Relaxed crystal structures

CoTcO3 (R-3), relaxed in r2SCAN:
{"group": "R-3", "cell": {"a": 5.167, "c": 13.759}, "sites": [["Co", "6c", 0, 0, 0.3585], ["Tc", "6c", 0, 0, 0.1548], ["O", "18f", 0.3127, 0.0093, 0.2478]]}

CoTcO3 (R3c), relaxed in r2SCAN:
{"group": "R3c", "cell": {"a": 5.121, "c": 13.847}, "sites": [["Co", "6a", 0, 0, 0.359], ["Tc", "6a", 0, 0, 0.157], ["O", "18b", 0.302, 0.9807, 0.2492]]}

CoTcO3 (R32), relaxed in r2SCAN:
{"group": "R32", "cell": {"a": 5.125, "c": 13.973}, "sites": [["Tc", "6c", 0, 0, 0.0961], ["Co", "6c", 0, 0, 0.3983], ["O", "9d", 0.3035, 0, 0], ["O", "9e", 0.6767, 0, 0.5]]}
